Relaxed structures: P21/c NdS2(010) on Fm-3m CaS(100)

1 cell of NdS2(010) on 4 of CaS(100), with [100] along [011]; the film is strained by +0.0% and −0.7% in the plane and +0.3% along its normal. The learned potential PET-MAD placed the film on the substrate, for up to three pairs of terminations. DFT then relaxed up to 6 Å on each side of the interface, with the rest of the substrate held and the rest of the film rigid, and the same atoms of each slab alone.

The interface (28 Ca, 22 Nd and 72 S atoms), relaxed in r2SCAN+rVV10:
122
Lattice="8.0386 0 0 0 8.0386 0 0 0 56" pbc="T T F"
S 2.013 2.008 6.896
S 6.032 2.008 6.896
S 2.013 6.027 6.896
S 6.032 6.027 6.896
Ca 0.003 4.017 6.977
Ca 4.023 4.017 6.977
Ca 0.003 8.036 6.977
Ca 4.023 8.036 6.977
Ca 2.012 2.009 9.736
Ca 6.031 2.009 9.736
Ca 2.012 6.028 9.736
Ca 6.031 6.028 9.736
S 0 -0.001 9.771
S 4.02 -0.001 9.771
S 0 4.019 9.771
S 4.02 4.019 9.771
Ca 0 0 12.593
Ca 4.019 0 12.593
S 2.01 2.01 12.593
S 6.029 2.01 12.593
Ca 0 4.019 12.593
Ca 4.019 4.019 12.593
S 2.01 6.029 12.593
S 6.029 6.029 12.593
S 0 0 15.435
S 4.019 0 15.435
Ca 2.01 2.01 15.435
Ca 6.029 2.01 15.435
S 0 4.019 15.435
S 4.019 4.019 15.435
Ca 2.01 6.029 15.435
Ca 6.029 6.029 15.435
Ca 0 0 18.277
Ca 4.019 0 18.277
S 2.01 2.01 18.277
S 6.029 2.01 18.277
Ca 0 4.019 18.277
Ca 4.019 4.019 18.277
S 2.01 6.029 18.277
S 6.029 6.029 18.277
Ca 2 1.977 21.126
S 4.03 3.994 21.072
S 8.031 4.009 21.124
Ca 2.015 6.027 21.08
Ca 6.026 6.008 21.13
S 4.047 8.03 21.136
S 8.014 8.016 21.137
Ca 6.04 1.996 21.164
Ca 3.934 3.942 23.78
S 2.057 6.011 23.781
Ca 0.042 8.008 23.929
S 1.997 1.965 23.978
Ca 0.113 4.003 23.999
Ca 3.986 8.037 24.048
S 6.037 2.028 24.063
S 5.995 5.935 24.158
S 0.605 4.88 26.729
S 3.4 7.247 26.74
Nd 5.921 5.144 26.957
S 3.414 0.846 28.066
Nd 1.223 2.916 28.593
S 6.495 2.988 28.636
S 3.591 4.638 28.802
Nd 1.496 6.805 28.788
S 6.625 6.936 28.771
S 3.571 3.035 30.22
Nd 5.771 0.98 30.396
S 0.623 0.869 30.608
S 0.675 4.88 30.727
Nd 5.807 4.942 30.822
S 3.58 7.058 30.999
S 3.618 0.735 32.274
Nd 1.382 2.824 32.522
S 6.534 2.889 32.632
S 6.533 6.909 32.718
Nd 1.379 6.842 32.828
S 3.606 4.724 33.056
S 3.6 3.018 34.32
Nd 5.822 0.903 34.545
S 0.671 0.837 34.659
S 0.67 4.855 34.74
Nd 5.825 4.922 34.856
S 3.599 7.032 35.082
S 3.606 0.699 36.345
Nd 1.382 2.824 36.571
S 6.534 2.889 36.681
S 6.533 6.909 36.767
Nd 1.379 6.842 36.877
S 3.606 4.724 37.105
S 3.6 3.018 38.368
Nd 5.822 0.903 38.594
S 0.671 0.837 38.707
S 0.67 4.855 38.789
Nd 5.825 4.922 38.905
S 3.599 7.032 39.13
S 3.606 0.699 40.394
Nd 1.382 2.824 40.62
S 6.534 2.889 40.73
S 6.533 6.909 40.815
Nd 1.379 6.842 40.925
S 3.606 4.724 41.154
S 3.6 3.018 42.417
Nd 5.822 0.903 42.643
S 0.671 0.837 42.756
S 0.67 4.855 42.837
Nd 5.825 4.922 42.953
S 3.599 7.032 43.179
S 3.62 0.642 44.517
Nd 1.383 2.801 44.688
S 6.478 2.853 44.815
S 6.552 6.846 44.99
Nd 1.439 6.765 45.135
S 3.625 4.686 45.338
S 0.611 0.842 46.791
S 3.585 3.095 46.757
Nd 5.699 0.929 46.854
S 0.709 4.771 46.994
Nd 5.948 4.844 47.053
S 3.719 6.971 47.668
Nd 1.269 2.627 48.61
S 3.661 0.632 48.869
S 6.616 2.842 48.947

The strained slab of P21/c NdS2(010) alone (22 Nd and 44 S atoms), relaxed in r2SCAN+rVV10:
66
Lattice="8.0386 0 0 0 8.0386 0 0 0 35.84" pbc="T T F"
S 0.577 4.868 6.879
S 3.475 7.049 6.918
Nd 5.926 5.077 7.23
S 3.423 0.726 8.141
Nd 1.214 2.905 8.757
S 6.481 2.95 8.826
Nd 1.496 6.75 8.924
S 3.584 4.604 8.995
S 6.603 6.86 9.01
S 3.551 2.973 10.399
Nd 5.745 0.929 10.594
S 0.606 0.838 10.764
S 0.656 4.836 10.914
Nd 5.771 4.894 11.034
S 3.557 7.022 11.178
S 3.591 0.685 12.469
Nd 1.358 2.775 12.713
S 6.51 2.84 12.822
S 6.509 6.86 12.908
Nd 1.356 6.793 13.018
S 3.583 4.676 13.246
S 3.576 2.97 14.51
Nd 5.798 0.855 14.735
S 0.647 0.788 14.849
S 0.646 4.806 14.93
Nd 5.801 4.873 15.046
S 3.575 6.983 15.272
S 3.582 0.651 16.535
Nd 1.358 2.775 16.761
S 6.51 2.84 16.871
S 6.509 6.86 16.957
Nd 1.356 6.793 17.067
S 3.583 4.676 17.295
S 3.576 2.97 18.559
Nd 5.798 0.855 18.784
S 0.647 0.788 18.898
S 0.646 4.806 18.979
Nd 5.801 4.873 19.095
S 3.575 6.983 19.321
S 3.582 0.651 20.584
Nd 1.358 2.775 20.81
S 6.51 2.84 20.92
S 6.509 6.86 21.006
Nd 1.356 6.793 21.116
S 3.583 4.676 21.344
S 3.576 2.97 22.608
Nd 5.798 0.855 22.833
S 0.647 0.788 22.947
S 0.646 4.806 23.028
Nd 5.801 4.873 23.144
S 3.575 6.983 23.37
S 3.597 0.593 24.708
Nd 1.359 2.752 24.878
S 6.454 2.805 25.006
S 6.528 6.797 25.18
Nd 1.415 6.717 25.325
S 3.601 4.638 25.529
S 3.561 3.046 26.947
S 0.587 0.794 26.981
Nd 5.675 0.88 27.045
S 0.685 4.723 27.185
Nd 5.924 4.796 27.243
S 3.695 6.923 27.858
Nd 1.245 2.579 28.8
S 3.637 0.584 29.059
S 6.592 2.793 29.138

The interface (28 Ca, 22 Nd and 72 S atoms), relaxed in r2SCAN+rVV10:
122
Lattice="8.0386 0 0 0 8.0386 0 0 0 56" pbc="T T F"
S 2.013 2.008 6.868
S 6.032 2.008 6.868
Ca 0.003 4.017 6.949
Ca 4.023 4.017 6.949
S 2.013 6.027 6.868
S 6.032 6.027 6.868
Ca 0.003 8.036 6.949
Ca 4.023 8.036 6.949
S 0 -0.001 9.742
S 4.02 -0.001 9.742
Ca 2.012 2.009 9.708
Ca 6.031 2.009 9.708
S 0 4.019 9.742
S 4.02 4.019 9.742
Ca 2.012 6.028 9.708
Ca 6.031 6.028 9.708
Ca 0 0 12.565
Ca 4.019 0 12.565
S 2.01 2.01 12.565
S 6.029 2.01 12.565
Ca 0 4.019 12.565
Ca 4.019 4.019 12.565
S 2.01 6.029 12.565
S 6.029 6.029 12.565
S 0 0 15.407
S 4.019 0 15.407
Ca 2.01 2.01 15.407
Ca 6.029 2.01 15.407
S 0 4.019 15.407
S 4.019 4.019 15.407
Ca 2.01 6.029 15.407
Ca 6.029 6.029 15.407
Ca 0 0 18.249
Ca 4.019 0 18.249
S 2.01 2.01 18.249
S 6.029 2.01 18.249
Ca 0 4.019 18.249
Ca 4.019 4.019 18.249
S 2.01 6.029 18.249
S 6.029 6.029 18.249
Ca 2.01 1.978 21.075
Ca 6.037 2.021 21.134
S 0.009 4.019 21.086
S 4.018 4.005 21.084
Ca 2.021 6.038 21.082
Ca 6.024 5.995 21.112
S 4.062 8.03 21.099
S 8.004 8.016 21.09
S 2.049 6.098 23.843
Ca 4.028 0.01 23.922
S 1.996 1.901 23.86
Ca 0.154 3.988 23.91
Ca 3.875 3.95 23.89
Ca 0 8.023 23.874
S 6.058 2.052 24.031
S 6 5.94 24.149
S 3.64 3.099 26.725
S 0.68 4.456 26.653
Nd 6.043 4.574 26.784
S 3.596 4.646 28.167
Nd 1.25 6.413 28.543
S 6.544 6.664 28.535
S 3.472 0.293 28.621
S 6.636 2.576 28.706
Nd 1.49 2.623 28.751
S 3.53 6.83 30.136
Nd 5.855 4.657 30.48
S 0.645 0.596 30.642
Nd 5.795 0.648 30.604
S 0.687 4.588 30.593
S 3.576 2.765 30.945
S 3.615 4.49 32.221
Nd 1.383 6.577 32.453
S 6.534 2.623 32.648
S 6.535 6.641 32.562
Nd 1.381 2.556 32.758
S 3.608 0.439 32.986
S 3.602 6.771 34.25
Nd 5.824 4.656 34.475
S 0.673 4.59 34.589
S 0.671 0.569 34.67
Nd 5.826 0.636 34.786
S 3.601 2.746 35.012
S 3.608 4.452 36.275
Nd 1.383 6.577 36.501
S 6.535 6.641 36.611
S 6.534 2.623 36.697
Nd 1.381 2.556 36.807
S 3.608 0.439 37.035
S 3.602 6.771 38.299
Nd 5.824 4.656 38.524
S 0.673 4.59 38.638
S 0.671 0.569 38.719
Nd 5.826 0.636 38.835
S 3.601 2.746 39.061
S 3.608 4.452 40.324
Nd 1.383 6.577 40.55
S 6.534 2.623 40.745
S 6.535 6.641 40.66
Nd 1.381 2.556 40.856
S 3.608 0.439 41.084
S 3.602 6.771 42.347
Nd 5.824 4.656 42.573
S 0.673 4.59 42.686
S 0.671 0.569 42.768
Nd 5.826 0.636 42.884
S 3.601 2.746 43.109
S 3.617 4.411 44.437
S 6.48 2.604 44.837
Nd 1.395 6.569 44.783
S 6.53 6.606 44.782
Nd 1.352 2.53 44.898
S 3.649 0.391 45.261
Nd 5.688 4.59 46.727
S 3.645 6.927 46.745
S 0.561 4.625 46.785
S 0.682 0.603 46.96
Nd 5.935 0.751 46.955
S 3.564 2.635 47.357
Nd 1.089 2.745 48.692
S 3.55 4.229 48.727
S 6.494 2.626 48.941

The strained slab of P21/c NdS2(010) alone (22 Nd and 44 S atoms), relaxed in r2SCAN+rVV10:
66
Lattice="8.0386 0 0 0 8.0386 0 0 0 35.84" pbc="T T F"
S 0.716 4.508 6.833
S 3.658 2.993 6.996
Nd 6.114 4.422 7.132
S 3.616 4.58 8.386
Nd 1.259 6.376 8.783
S 6.537 6.578 8.801
S 3.502 0.267 8.925
S 6.673 2.535 8.972
Nd 1.533 2.612 8.987
S 3.527 6.775 10.415
S 0.688 4.554 10.85
Nd 5.847 4.626 10.768
S 0.638 0.568 10.894
Nd 5.783 0.592 10.878
S 3.581 2.729 11.202
S 3.608 4.445 12.492
Nd 1.377 6.539 12.717
S 6.529 6.604 12.827
S 6.528 2.586 12.912
Nd 1.375 2.518 13.023
S 3.602 0.401 13.251
S 3.596 6.734 14.514
Nd 5.818 4.619 14.74
S 0.665 0.531 14.935
S 0.667 4.552 14.853
Nd 5.82 0.599 15.05
S 3.595 2.708 15.276
S 3.602 4.415 16.54
Nd 1.377 6.539 16.766
S 6.529 6.604 16.875
S 6.528 2.586 16.961
Nd 1.375 2.518 17.071
S 3.602 0.401 17.299
S 3.596 6.734 18.563
Nd 5.818 4.619 18.788
S 0.667 4.552 18.902
S 0.665 0.531 18.983
Nd 5.82 0.599 19.099
S 3.595 2.708 19.325
S 3.602 4.415 20.589
Nd 1.377 6.539 20.815
S 6.529 6.604 20.924
S 6.528 2.586 21.01
Nd 1.375 2.518 21.12
S 3.602 0.401 21.348
S 3.596 6.734 22.612
Nd 5.818 4.619 22.837
S 0.665 0.531 23.032
S 0.667 4.552 22.951
Nd 5.82 0.599 23.148
S 3.595 2.708 23.374
S 3.611 4.373 24.701
Nd 1.389 6.531 25.047
S 6.524 6.569 25.047
S 6.474 2.566 25.102
Nd 1.346 2.492 25.163
S 3.643 0.354 25.525
S 0.555 4.587 27.05
Nd 5.682 4.552 26.992
S 3.639 6.889 27.01
S 0.676 0.565 27.224
Nd 5.929 0.713 27.22
S 3.558 2.597 27.622
Nd 1.083 2.707 28.957
S 3.544 4.191 28.991
S 6.488 2.588 29.206
